Relaxed structures: Fm-3m GeTe(111) on P63/mmc WSe2(0001)

4 cells of GeTe(111) on 7 of WSe2(0001), with [10-1] along [5-4-10]; the film is strained by +3.8% and +3.8% in the plane and −3.2% along its normal. The learned potential PET-MAD placed the film on the substrate, for up to three pairs of terminations. DFT then relaxed up to 6 Å on each side of the interface, with the rest of the substrate held and the rest of the film rigid, and the same atoms of each slab alone.

The strained slab of Fm-3m GeTe(111) alone (28 Ge and 28 Te atoms), relaxed in r2SCAN+rVV10:
56
Lattice="-1.6497 8.5719 0 -6.5986 -5.7146 0 0 0 38.4" pbc="T T F"
Ge -2.44 1.126 7.847
Ge -3.264 5.413 7.848
Te -1.606 3.459 9.149
Te -2.431 7.746 9.15
Te -4.743 0.688 9.152
Te -5.567 4.974 9.153
Ge -3.254 -1.242 10.652
Ge -4.078 3.042 10.652
Ge -6.673 -3.96 11.101
Ge -7.498 0.326 11.101
Te -5.71 -1.72 12.549
Te -6.535 2.565 12.549
Te -2.345 1.172 12.564
Te -3.169 5.458 12.564
Ge -4.892 0.701 14.213
Ge -1.593 3.559 14.213
Ge -5.717 4.987 14.213
Ge -2.418 7.845 14.213
Te -6.542 -4.061 15.874
Te -3.243 -1.203 15.874
Te -7.367 0.225 15.874
Te -4.068 3.083 15.874
Ge -5.717 -1.68 17.536
Ge -2.418 1.178 17.536
Ge -6.542 2.606 17.536
Ge -3.243 5.464 17.536
Te -4.892 0.701 19.197
Te -1.593 3.559 19.197
Te -5.717 4.987 19.197
Te -2.418 7.845 19.197
Ge -6.542 -4.061 20.859
Ge -3.243 -1.203 20.859
Ge -7.367 0.225 20.859
Ge -4.068 3.083 20.859
Te -5.717 -1.68 22.52
Te -2.418 1.178 22.52
Te -6.542 2.606 22.52
Te -3.243 5.464 22.52
Ge -4.892 0.701 24.182
Ge -1.593 3.559 24.182
Ge -5.717 4.987 24.182
Ge -2.418 7.845 24.182
Te -6.651 -4.081 25.837
Te -7.476 0.205 25.837
Te -3.201 -1.196 25.931
Te -4.026 3.09 25.931
Ge -2.332 1.197 27.351
Ge -3.157 5.482 27.351
Ge -5.681 -1.668 27.862
Ge -6.506 2.618 27.862
Te -4.2 -3.606 29.353
Te -5.025 0.68 29.353
Te -1.543 3.574 29.368
Te -2.368 7.86 29.368
Ge -6.535 -4.053 30.713
Ge -7.36 0.233 30.713
